Relaxed point defects in SnO2 (Pa-3)

Each is one defect in a periodic cell, named by the atoms that it adds and removes. Nearby atoms may have rearranged, and its site needn't be the most stable one. Unless it was free, the lattice is the bulk crystal's, which may come from another functional.

O in place of one Sn atom (O65Sn31, charge -2), loosely relaxed in r2SCAN:
96
Lattice="10.2011 0 0 0 10.2011 0 0 0 10.2011" pbc="T T T"
Sn 5.114 0.009 0.01
Sn 0.023 5.165 0.057
O 8.383 9.567 0.514
O 4.232 1.734 0.798
O 3.368 4.267 0.82
O 8.45 4.361 0.783
O 4.3 6.838 0.81
O 9.408 6.931 0.797
O 3.366 9.403 0.768
O 9.073 1.724 1.2
O 6.658 1.731 1.653
O 1.737 1.785 1.743
O 5.9 4.306 1.742
O 1.745 6.816 1.708
O 6.859 6.827 1.679
O 6.041 9.382 1.683
O 0.784 4.356 1.83
O 0.775 9.389 1.873
Sn 7.822 0.217 2.445
Sn 2.58 5.126 2.537
Sn 7.659 5.103 2.541
Sn 5.15 7.678 2.528
Sn 2.479 10.182 2.491
Sn 0.029 2.572 2.575
Sn 5.054 2.561 2.553
Sn 0.047 7.703 2.571
O 8.465 8.576 3.233
O 4.246 0.8 3.327
O 3.387 8.459 3.341
O 3.35 3.383 3.373
O 8.469 3.419 3.393
O 4.307 5.931 3.365
O 9.36 6.007 3.413
O 9.343 0.99 3.645
O 1.741 0.822 4.24
O 6.813 0.839 4.214
O 6.835 5.941 4.24
O 5.936 3.371 4.273
O 1.743 5.902 4.274
O 5.917 8.448 4.284
O 0.787 3.339 4.355
O 0.794 8.424 4.406
Sn 7.703 7.656 5.028
Sn 2.571 2.531 5.093
Sn 7.71 2.492 5.098
Sn 5.134 5.089 5.107
Sn 2.579 7.641 5.085
Sn 5.081 10.192 5.059
Sn 0.074 0.024 5.176
Sn 0.031 5.095 5.152
O 8.453 9.38 5.848
O 4.319 1.738 5.881
O 3.375 4.282 5.899
O 8.476 4.256 5.896
O 4.29 6.81 5.913
O 3.33 9.384 5.915
O 9.378 6.8 5.961
O 9.337 1.593 6.251
O 1.741 1.64 6.702
O 6.803 1.693 6.786
O 5.926 4.241 6.844
O 1.733 6.788 6.793
O 6.83 6.758 6.752
O 5.904 9.365 6.795
O 0.831 4.214 6.915
O 0.741 9.405 6.899
Sn 7.685 5.036 7.641
Sn 2.566 5.089 7.639
Sn 5.161 7.611 7.63
Sn 7.625 10.168 7.599
Sn 5.099 2.491 7.673
Sn 0.032 7.627 7.699
Sn 2.489 10.104 7.742
Sn 0.197 2.395 7.866
O 8.397 8.371 8.329
O 3.469 8.418 8.436
O 4.234 0.78 8.469
O 3.35 3.348 8.452
O 8.513 3.273 8.46
O 4.302 5.888 8.456
O 9.38 5.89 8.5
O 9.12 0.772 8.881
O 1.573 1.073 9.116
O 1.03 8.416 9.228
O 6.695 0.895 9.276
O 6.819 5.91 9.326
O 5.927 3.381 9.378
O 1.78 5.841 9.4
O 5.944 8.462 9.366
O 0.746 3.392 9.561
O 9.526 9.997 9.929
Sn 7.67 7.619 10.121
Sn 2.519 2.516 10.19
Sn 7.671 2.538 10.197
Sn 5.1 5.089 10.197
Sn 2.565 7.638 10.173

O in place of one Sn atom (O65Sn31, charge +3, atomic moments summing to 4.2 μB), loosely relaxed in r2SCAN:
96
Lattice="10.2011 0 0 0 10.2011 0 0 0 10.2011" pbc="T T T"
Sn 2.544 2.556 0.01
O 9.518 0.236 0.37
O 9.331 1.569 0.66
O 9.443 6.92 0.746
O 3.265 9.446 0.742
O 4.277 1.716 0.819
O 8.523 4.182 0.838
O 3.358 4.286 0.824
O 4.314 6.85 0.811
O 8.49 9.676 0.833
O 1.726 1.746 1.743
O 6.83 1.721 1.748
O 0.816 4.27 1.734
O 5.941 4.251 1.673
O 1.736 6.846 1.727
O 6.887 6.806 1.696
O 5.969 9.341 1.671
O 0.788 9.378 1.93
Sn 5.089 2.564 2.545
Sn 2.599 0.042 2.56
Sn 0.07 2.55 2.644
Sn 7.634 5.037 2.56
Sn 2.552 5.096 2.556
Sn 0.01 7.571 2.617
Sn 5.14 7.62 2.552
Sn 7.548 0.009 2.697
O 9.445 0.736 3.255
O 4.291 5.906 3.347
O 3.393 8.477 3.341
O 8.462 8.453 3.31
O 4.331 0.806 3.354
O 8.487 3.308 3.368
O 3.364 3.36 3.369
O 9.366 5.87 3.352
O 5.934 3.402 4.248
O 1.704 5.955 4.248
O 5.966 8.523 4.229
O 1.722 0.847 4.284
O 0.851 3.41 4.317
O 6.822 5.933 4.256
O 6.821 0.851 4.357
O 0.793 8.468 4.363
Sn 10.197 0.014 5.11
Sn 2.56 2.566 5.117
Sn 7.617 2.588 5.137
Sn 0.006 5.123 5.113
Sn 5.095 5.108 5.09
Sn 2.564 7.642 5.074
Sn 7.644 7.641 5.095
Sn 5.074 10.193 5.108
O 9.4 1.774 5.813
O 4.271 1.726 5.908
O 3.361 4.306 5.91
O 8.483 4.287 5.923
O 9.371 6.836 5.912
O 4.292 6.855 5.886
O 3.316 9.393 5.891
O 8.458 9.381 5.887
O 0.807 4.325 6.847
O 5.916 4.267 6.803
O 6.824 6.822 6.829
O 1.719 6.875 6.833
O 5.89 9.366 6.813
O 1.738 1.747 6.861
O 6.826 1.731 6.852
O 0.708 9.488 6.996
Sn 2.597 0.019 7.616
Sn 5.069 2.558 7.621
Sn 10.185 2.599 7.578
Sn 2.549 5.113 7.636
Sn 7.633 5.078 7.629
Sn 5.085 7.643 7.632
Sn 7.619 10.171 7.619
Sn 10.165 7.634 7.654
O 9.506 0.742 8.24
O 4.326 0.803 8.451
O 8.443 3.311 8.465
O 3.343 3.369 8.464
O 4.26 5.935 8.466
O 9.348 5.899 8.487
O 3.333 8.467 8.458
O 8.436 8.452 8.471
O 1.821 0.69 9.441
O 6.901 0.785 9.391
O 0.782 3.268 9.39
O 5.841 3.353 9.358
O 6.821 5.826 9.375
O 1.726 5.87 9.387
O 5.918 8.447 9.368
O 0.748 8.346 9.525
Sn 7.634 7.536 10.111
Sn 7.511 2.593 10.188
Sn 0.007 5.048 10.183
Sn 5.06 5.09 10.185
Sn 2.596 7.594 10.186
Sn 5.112 10.196 10.183

O in place of one Sn atom (O65Sn31, charge +1, atomic moments summing to 2.6 μB), loosely relaxed in r2SCAN:
96
Lattice="10.2011 0 0 0 10.2011 0 0 0 10.2011" pbc="T T T"
Sn 2.539 2.521 0.006
O 9.523 0.269 0.33
O 9.286 1.618 0.712
O 4.277 1.717 0.815
O 8.508 4.19 0.846
O 3.356 4.263 0.817
O 4.278 6.849 0.804
O 9.364 6.851 0.794
O 3.34 9.416 0.794
O 8.5 9.647 0.86
O 1.711 1.711 1.725
O 6.817 1.735 1.75
O 0.801 4.251 1.747
O 5.929 4.261 1.685
O 1.708 6.78 1.712
O 6.855 6.809 1.702
O 5.979 9.344 1.679
O 0.821 9.329 2.001
Sn 5.085 2.558 2.545
Sn 2.546 5.082 2.547
Sn 5.125 7.631 2.545
Sn 2.594 0.02 2.555
Sn 0.035 2.525 2.612
Sn 7.634 5.052 2.561
Sn 10.176 7.554 2.551
Sn 7.581 0.02 2.671
O 4.322 0.797 3.348
O 4.292 5.893 3.341
O 8.456 8.446 3.318
O 9.366 0.821 3.374
O 3.35 3.347 3.367
O 8.47 3.331 3.379
O 9.367 5.873 3.378
O 3.392 8.456 3.355
O 5.924 3.4 4.25
O 0.812 8.487 4.229
O 5.961 8.51 4.242
O 1.725 0.837 4.277
O 6.807 0.857 4.342
O 0.819 3.382 4.32
O 1.723 5.932 4.27
O 6.824 5.935 4.265
Sn 10.199 0.013 5.113
Sn 2.543 2.555 5.121
Sn 7.621 2.589 5.142
Sn 0.013 5.124 5.138
Sn 5.097 5.105 5.094
Sn 7.668 7.644 5.098
Sn 2.556 7.651 5.094
Sn 5.086 10.195 5.11
O 4.28 1.742 5.886
O 9.385 1.757 5.907
O 3.362 4.293 5.914
O 8.474 4.307 5.917
O 4.307 6.85 5.881
O 9.418 6.869 5.927
O 3.361 9.386 5.894
O 8.454 9.392 5.882
O 1.724 1.712 6.844
O 6.809 1.737 6.846
O 5.926 4.267 6.805
O 1.744 6.82 6.822
O 6.843 6.827 6.83
O 0.856 9.326 6.767
O 5.916 9.361 6.814
O 0.812 4.284 6.86
Sn 5.061 2.548 7.625
Sn 7.649 5.096 7.643
Sn 5.103 7.633 7.634
Sn 2.548 10.151 7.645
Sn 7.62 10.18 7.64
Sn 0.002 2.567 7.668
Sn 2.55 5.101 7.651
Sn 0.034 7.681 7.724
O 9.392 0.792 8.195
O 4.31 0.791 8.436
O 4.293 5.896 8.442
O 3.33 3.35 8.458
O 8.447 3.371 8.48
O 9.374 5.921 8.487
O 3.407 8.449 8.457
O 8.453 8.462 8.478
O 1.711 0.829 9.286
O 6.844 0.8 9.388
O 0.792 3.317 9.417
O 5.845 3.366 9.36
O 1.732 5.878 9.387
O 6.828 5.862 9.384
O 0.895 8.479 9.409
O 5.936 8.453 9.368
Sn 7.644 7.592 10.137
Sn 7.53 2.578 10.173
Sn 0.003 5.076 10.2
Sn 5.062 5.104 10.193
Sn 2.539 7.654 10.197
Sn 5.099 10.189 10.179

O in place of one Sn atom (O65Sn31, charge -1, atomic moments summing to 0.9 μB), loosely relaxed in r2SCAN:
96
Lattice="10.2011 0 0 0 10.2011 0 0 0 10.2011" pbc="T T T"
Sn 5.137 0.028 0.014
Sn 7.649 2.57 0.021
Sn 2.553 7.675 0.016
Sn 0.022 5.174 0.061
O 8.501 9.53 0.491
O 4.252 1.746 0.799
O 3.35 4.284 0.807
O 8.453 4.358 0.791
O 4.295 6.849 0.808
O 9.388 6.918 0.809
O 3.387 9.418 0.778
O 9.086 1.702 1.164
O 6.678 1.739 1.679
O 1.732 1.776 1.738
O 5.902 4.297 1.731
O 1.732 6.81 1.711
O 6.85 6.821 1.675
O 6.09 9.378 1.661
O 0.782 4.348 1.825
O 0.805 9.359 1.836
Sn 7.816 0.208 2.465
Sn 2.574 5.126 2.541
Sn 7.654 5.101 2.546
Sn 5.148 7.679 2.523
Sn 2.484 10.187 2.5
Sn 0.022 2.566 2.567
Sn 5.057 2.564 2.561
Sn 0.035 7.7 2.573
O 8.46 8.573 3.232
O 4.258 0.796 3.32
O 3.383 8.459 3.338
O 3.345 3.382 3.361
O 8.461 3.405 3.391
O 4.304 5.931 3.359
O 9.355 5.998 3.407
O 9.354 0.974 3.634
O 1.745 0.817 4.248
O 6.82 0.833 4.231
O 6.83 5.939 4.244
O 5.928 3.37 4.28
O 1.737 5.903 4.278
O 5.912 8.453 4.273
O 0.778 3.332 4.351
O 0.787 8.434 4.4
Sn 7.678 7.657 5.036
Sn 2.568 2.543 5.077
Sn 7.698 2.492 5.11
Sn 0.022 5.088 5.134
Sn 5.123 5.097 5.101
Sn 2.566 7.645 5.081
Sn 5.082 10.195 5.053
Sn 0.074 0.026 5.194
O 4.301 1.733 5.88
O 8.477 4.243 5.904
O 3.375 4.282 5.901
O 4.273 6.816 5.914
O 9.359 6.791 5.943
O 3.339 9.386 5.91
O 8.458 9.366 5.868
O 9.325 1.577 6.274
O 1.734 1.66 6.692
O 6.79 1.69 6.803
O 5.923 4.25 6.836
O 1.716 6.807 6.801
O 6.816 6.765 6.765
O 5.888 9.356 6.791
O 0.824 4.233 6.908
O 0.771 9.396 6.915
Sn 5.082 2.525 7.649
Sn 7.678 5.031 7.639
Sn 2.557 5.105 7.636
Sn 5.124 7.618 7.631
Sn 7.599 10.154 7.603
Sn 10.197 7.622 7.656
Sn 2.535 10.167 7.696
Sn 0.201 2.431 7.85
O 8.396 8.371 8.344
O 3.339 3.36 8.447
O 4.289 0.789 8.461
O 8.52 3.248 8.475
O 4.289 5.898 8.457
O 9.365 5.89 8.499
O 3.389 8.432 8.45
O 9.245 0.636 8.826
O 1.611 1.069 9.115
O 6.788 0.859 9.325
O 6.808 5.886 9.327
O 0.903 8.396 9.307
O 5.917 3.37 9.371
O 1.756 5.91 9.385
O 5.933 8.462 9.357
O 0.767 3.41 9.55
O 9.632 10.046 9.98
Sn 7.657 7.582 10.108
Sn 2.53 2.518 10.197
Sn 5.087 5.088 10.196

O in place of one Sn atom (O65Sn31, charge -3, atomic moments summing to 0.9 μB), loosely relaxed in r2SCAN:
96
Lattice="10.2011 0 0 0 10.2011 0 0 0 10.2011" pbc="T T T"
Sn 5.128 0.031 0.004
Sn 0.042 5.097 0.003
Sn 5.081 5.122 0.017
Sn 7.683 7.683 0.024
Sn 7.641 2.588 0.058
Sn 2.404 7.795 0.107
O 4.299 1.759 0.792
O 3.379 4.237 0.839
O 8.451 4.335 0.805
O 4.229 6.842 0.807
O 9.373 6.754 0.78
O 3.509 9.361 0.89
O 9.144 1.725 1.028
O 8.578 9.098 1.112
O 1.049 9.22 1.639
O 0.81 4.254 1.735
O 5.915 4.298 1.736
O 1.666 6.758 1.737
O 6.806 6.827 1.743
O 5.957 9.418 1.736
O 1.766 1.775 1.78
O 6.729 1.757 1.757
Sn 10.065 7.828 2.414
Sn 7.737 0.084 2.467
Sn 10.19 2.523 2.523
Sn 5.049 2.573 2.546
Sn 2.535 5.116 2.537
Sn 5.077 7.7 2.504
Sn 2.51 10.2 2.531
Sn 7.661 5.123 2.552
O 4.295 5.925 3.348
O 9.382 5.978 3.334
O 4.259 0.823 3.355
O 9.436 0.803 3.417
O 3.358 3.399 3.394
O 8.462 3.392 3.4
O 3.373 8.472 3.392
O 8.45 8.53 3.516
O 1.751 0.805 4.308
O 6.855 0.812 4.276
O 0.797 3.368 4.278
O 5.903 3.369 4.285
O 1.769 5.88 4.317
O 6.856 5.904 4.314
O 5.87 8.439 4.292
O 0.789 8.456 4.276
Sn 7.641 2.549 5.114
Sn 2.534 2.553 5.102
Sn 5.1 5.119 5.09
Sn 10.186 5.137 5.054
Sn 2.52 7.668 5.088
Sn 7.621 7.677 5.141
Sn 0.001 10.178 5.123
Sn 5.094 10.199 5.068
O 4.294 1.742 5.886
O 9.387 1.744 5.93
O 3.401 4.268 5.938
O 8.498 4.274 5.944
O 4.261 6.827 5.926
O 9.37 6.837 5.94
O 3.38 9.384 5.941
O 8.468 9.397 5.98
O 6.827 1.708 6.846
O 1.741 1.751 6.819
O 0.851 4.321 6.798
O 5.953 4.256 6.807
O 1.745 6.835 6.816
O 6.8 6.797 6.833
O 5.931 9.321 6.776
O 0.848 9.375 6.802
Sn 0.042 2.632 7.608
Sn 5.089 2.562 7.64
Sn 2.574 5.135 7.655
Sn 7.653 5.09 7.679
Sn 5.084 7.647 7.674
Sn 0.005 7.653 7.674
Sn 7.579 10.146 7.684
Sn 2.56 10.179 7.698
O 9.428 0.813 8.295
O 4.468 0.767 8.387
O 4.344 5.876 8.434
O 9.405 5.859 8.442
O 8.405 8.405 8.425
O 8.463 3.324 8.464
O 3.373 3.381 8.464
O 3.406 8.459 8.509
O 0.849 8.389 9.278
O 1.999 0.807 9.366
O 0.774 3.32 9.403
O 5.932 3.385 9.378
O 1.79 5.852 9.411
O 6.831 5.936 9.398
O 5.95 8.494 9.378
O 9.738 0.278 9.517
O 6.94 0.784 9.457
Sn 2.526 2.502 10.187

Sn in place of one O atom (O63Sn33, charge +4), loosely relaxed in r2SCAN:
96
Lattice="10.2011 0 0 0 10.2011 0 0 0 10.2011" pbc="T T T"
Sn 5.112 5.047 0.009
Sn 5.054 10.166 0.059
O 9.44 1.714 0.751
O 3.348 4.171 0.751
O 9.374 6.764 0.765
O 8.461 9.334 0.834
O 3.351 9.291 0.902
O 4.177 1.729 0.971
O 8.627 4.12 0.994
O 4.193 6.683 0.961
O 6.911 1.688 1.69
O 0.973 4.178 1.73
O 5.955 4.232 1.748
O 1.692 6.913 1.688
O 6.872 6.869 1.726
O 0.749 9.44 1.714
O 5.892 9.382 1.776
Sn 2.238 2.236 2.221
Sn 9.727 2.753 2.474
Sn 7.606 5.177 2.547
Sn 2.694 5.318 2.456
Sn 10.141 7.638 2.483
Sn 5.202 7.608 2.596
Sn 7.627 10.141 2.579
Sn 5.319 2.455 2.696
Sn 2.471 9.725 2.754
O 4.174 0.75 3.349
O 9.411 5.876 3.294
O 9.29 0.903 3.351
O 3.365 3.364 3.365
O 4.414 5.845 3.388
O 8.53 8.482 3.412
O 8.227 3.472 3.488
O 3.49 8.229 3.473
O 0.994 8.625 4.12
O 1.727 0.972 4.175
O 6.684 0.962 4.192
O 0.748 3.351 4.179
O 1.746 5.957 4.231
O 6.87 5.975 4.308
O 5.988 8.532 4.301
O 5.845 3.387 4.417
Sn 5.05 0.009 5.113
Sn 10.165 0.058 5.052
Sn 0.01 5.114 5.051
Sn 7.676 7.681 5.137
Sn 7.609 2.596 5.202
Sn 5.168 5.168 5.169
Sn 2.548 7.605 5.176
Sn 2.458 2.692 5.312
O 3.385 4.414 5.843
O 9.458 6.899 5.838
O 9.383 1.776 5.892
O 3.291 9.413 5.873
O 8.412 9.462 5.877
O 4.233 1.747 5.955
O 8.531 4.301 5.987
O 4.308 6.87 5.976
O 0.957 4.2 6.69
O 0.763 9.376 6.764
O 1.693 1.697 6.913
O 6.87 1.726 6.87
O 5.973 4.31 6.872
O 1.727 6.874 6.869
O 6.873 6.873 6.872
O 5.837 9.459 6.898
Sn 5.179 2.548 7.604
Sn 10.142 2.582 7.626
Sn 2.596 5.204 7.606
Sn 10.174 7.656 7.634
Sn 2.483 10.14 7.636
Sn 7.682 5.138 7.677
Sn 5.138 7.677 7.682
Sn 7.635 10.175 7.656
O 3.478 3.495 8.229
O 9.46 5.879 8.415
O 9.334 0.836 8.461
O 8.482 3.412 8.53
O 4.299 5.99 8.535
O 3.412 8.531 8.48
O 8.461 8.462 8.462
O 4.12 0.995 8.624
O 0.904 3.349 9.292
O 0.835 8.46 9.334
O 1.713 0.747 9.436
O 6.764 0.764 9.374
O 5.877 3.291 9.412
O 1.776 5.892 9.383
O 6.897 5.837 9.459
O 5.878 8.413 9.462
Sn 2.753 2.468 9.716
Sn 7.641 2.483 10.14
Sn 2.581 7.627 10.14
Sn 10.149 10.148 10.148
Sn 0.06 5.053 10.166
Sn 7.657 7.633 10.174

Sn in place of one O atom (O63Sn33, charge +6), loosely relaxed in r2SCAN:
96
Lattice="10.2011 0 0 0 10.2011 0 0 0 10.2011" pbc="T T T"
Sn 7.634 2.483 0.035
Sn 0.04 4.971 0.003
Sn 7.637 7.575 0.011
Sn 5.12 5.026 0.068
O 3.791 1.747 0.723
O 9.376 1.611 0.806
O 9.375 6.714 0.752
O 3.333 9.276 0.816
O 8.387 9.262 0.907
O 8.597 4.118 0.977
O 3.346 4.388 0.959
O 4.227 6.734 1.015
O 0.719 9.282 1.589
O 6.808 1.669 1.731
O 0.935 3.961 1.725
O 1.656 6.864 1.666
O 5.953 4.208 1.844
O 6.939 6.887 1.831
O 5.801 9.449 1.751
Sn 2.586 2.782 1.907
Sn 10.111 7.617 2.439
O 1.469 1.358 2.621
Sn 9.897 2.503 2.564
Sn 7.667 5.112 2.569
Sn 2.873 5.601 2.572
Sn 5.236 7.686 2.588
Sn 2.447 9.8 2.569
Sn 7.541 10.101 2.593
Sn 5.407 2.461 2.945
O 9.485 5.85 3.292
O 4.072 0.803 3.382
O 9.172 0.814 3.442
O 3.454 8.276 3.39
O 8.415 3.423 3.514
O 3.509 3.461 3.502
O 4.571 5.964 3.499
O 8.643 8.528 3.56
O 1.102 8.856 4.081
O 6.609 1.014 4.202
O 0.861 3.293 4.291
O 1.776 6.022 4.258
O 6.05 8.611 4.254
O 7.009 5.899 4.386
O 6.006 3.481 4.537
Sn 9.896 9.998 5.048
Sn 5.015 0.038 5.142
Sn 0.042 5.079 5.056
Sn 7.708 2.556 5.214
Sn 7.645 7.624 5.169
Sn 2.577 7.679 5.161
Sn 5.268 5.245 5.267
Sn 2.525 2.879 5.413
O 9.472 6.868 5.833
O 3.203 9.526 5.8
O 9.456 1.651 5.853
O 4.263 1.862 5.924
O 3.47 4.557 5.917
O 4.365 6.994 5.967
O 8.24 9.39 5.971
O 8.668 4.173 6.115
O 1.052 4.192 6.714
O 0.638 9.317 6.731
O 6.902 1.716 6.876
O 6.889 6.848 6.924
O 1.76 6.926 6.87
O 5.766 9.472 6.919
O 1.782 1.725 7.031
O 5.986 4.354 6.976
Sn 5.244 2.568 7.64
Sn 10.049 2.581 7.572
Sn 2.349 9.969 7.59
Sn 7.693 5.098 7.746
Sn 2.621 5.267 7.655
Sn 10.137 7.57 7.652
Sn 5.152 7.67 7.719
Sn 7.556 10.146 7.742
O 3.58 3.598 8.342
O 9.277 0.816 8.45
O 9.467 5.804 8.432
O 4.104 0.934 8.485
O 3.417 8.515 8.478
O 8.477 8.458 8.544
O 8.45 3.366 8.583
O 4.278 6.048 8.632
Sn 2.596 2.21 9.242
O 0.852 3.248 9.275
O 0.828 8.374 9.28
O 1.623 0.526 9.386
O 6.702 0.785 9.416
O 1.75 5.818 9.419
O 5.871 3.273 9.495
O 6.876 5.817 9.508
O 5.899 8.422 9.461
Sn 2.556 7.581 10.12
Sn 10.029 10.045 10.111
Sn 4.989 10.144 10.177

Sn in place of one O atom (O63Sn33, charge +5, atomic moments summing to 0.8 μB), loosely relaxed in r2SCAN:
96
Lattice="10.2011 0 0 0 10.2011 0 0 0 10.2011" pbc="T T T"
Sn 5.115 5.037 0.016
Sn 5.038 10.143 0.036
O 9.446 1.699 0.761
O 3.341 4.172 0.758
O 9.379 6.752 0.751
O 8.462 9.315 0.842
O 3.348 9.271 0.886
O 4.028 1.729 1.012
O 8.64 4.11 1.006
O 4.182 6.666 0.985
O 6.887 1.676 1.675
O 1.015 4.028 1.732
O 1.676 6.887 1.677
O 6.883 6.871 1.728
O 0.761 9.445 1.699
O 5.955 4.225 1.764
O 5.872 9.388 1.765
Sn 2.297 2.295 2.282
Sn 9.7 2.727 2.491
Sn 2.75 5.356 2.461
Sn 10.135 7.64 2.468
Sn 7.611 5.178 2.551
Sn 5.221 7.61 2.6
Sn 7.608 10.125 2.578
Sn 2.488 9.698 2.727
Sn 5.357 2.459 2.752
O 4.177 0.756 3.341
O 9.272 0.886 3.347
O 9.44 5.853 3.265
O 3.413 3.412 3.413
O 4.455 5.861 3.41
O 8.542 8.481 3.419
O 8.214 3.468 3.498
O 3.5 8.216 3.47
O 1.73 1.02 4.019
O 1.007 8.64 4.11
O 6.668 0.986 4.182
O 0.754 3.344 4.181
O 1.763 5.957 4.225
O 6.9 5.977 4.319
O 6.007 8.557 4.288
O 5.86 3.409 4.458
Sn 10.141 0.036 5.036
Sn 0.017 5.118 5.042
Sn 5.041 0.016 5.116
Sn 7.677 7.685 5.141
Sn 7.612 2.601 5.221
Sn 5.193 5.194 5.194
Sn 2.552 7.61 5.177
Sn 2.462 2.749 5.348
O 9.465 6.902 5.823
O 3.263 9.442 5.849
O 9.389 1.765 5.872
O 3.407 4.455 5.86
O 8.397 9.464 5.877
O 4.226 1.763 5.954
O 8.555 4.29 6.005
O 4.319 6.9 5.977
O 0.98 4.189 6.673
O 0.748 9.383 6.753
O 1.681 1.68 6.885
O 6.872 1.728 6.882
O 5.975 4.32 6.902
O 1.729 6.885 6.871
O 6.875 6.875 6.875
O 5.823 9.465 6.9
Sn 5.179 2.551 7.609
Sn 10.126 2.58 7.606
Sn 2.6 5.222 7.61
Sn 10.168 7.659 7.623
Sn 2.469 10.136 7.637
Sn 7.686 5.142 7.678
Sn 5.142 7.677 7.686
Sn 7.622 10.168 7.658
O 3.474 3.503 8.217
O 9.461 5.88 8.4
O 9.316 0.844 8.462
O 8.481 3.418 8.541
O 3.417 8.542 8.479
O 8.463 8.464 8.464
O 4.111 1.005 8.637
O 4.287 6.007 8.558
O 0.887 3.345 9.273
O 0.842 8.46 9.317
O 6.753 0.749 9.38
O 1.699 0.758 9.442
O 5.854 3.262 9.441
O 1.765 5.872 9.389
O 6.899 5.822 9.466
O 5.878 8.397 9.464
Sn 2.727 2.485 9.692
Sn 7.642 2.467 10.135
Sn 0.036 5.037 10.143
Sn 2.579 7.607 10.124
Sn 10.136 10.136 10.136
Sn 7.659 7.621 10.167
